Relaxed structures from a DFT study of the gas-phase abstraction Rh(cod)Cp + OH → Rh(cyclo[CH2CH2CHCHCH2CHCHCH])Cp + H2O; cod: 1,5-cyclooctadiene

They can include metastable forms and fragments. Learned potentials proposed many of the starting structures.

The reactants' complex (13 C, 18 H, 1 O and 1 Rh atoms, doublet), relaxed in ωB97X-D3(BJ):
33
pbc="F F F"
Rh 0.647 0.108 0.294
C -0.145 -1.42 -1.028
H 0.638 -2.182 -1.102
C 0.052 -0.254 -1.766
H 0.995 -0.156 -2.307
C -1.055 0.692 -2.2
H -1.968 0.11 -2.399
H -0.762 1.139 -3.16
C -1.328 1.825 -1.194
H -2.379 2.165 -1.269
H -0.684 2.674 -1.449
C -1.016 1.444 0.236
H -0.773 2.285 0.895
C -1.423 0.247 0.845
H -1.452 0.237 1.939
C -2.299 -0.795 0.157
H -2.928 -0.299 -0.596
H -2.994 -1.225 0.894
C -1.467 -1.916 -0.478
H -2.038 -2.435 -1.27
H -1.244 -2.674 0.289
C 1.748 -1.553 1.467
H 1.495 -2.605 1.338
C 2.704 -0.804 0.685
H 3.321 -1.204 -0.12
C 2.809 0.497 1.237
H 3.437 1.296 0.849
C 1.774 0.63 2.2
H 1.557 1.519 2.792
C 1.175 -0.672 2.397
H 0.4 -0.915 3.122
O 1.573 1.745 -0.95
H 1.63 2.499 -0.35
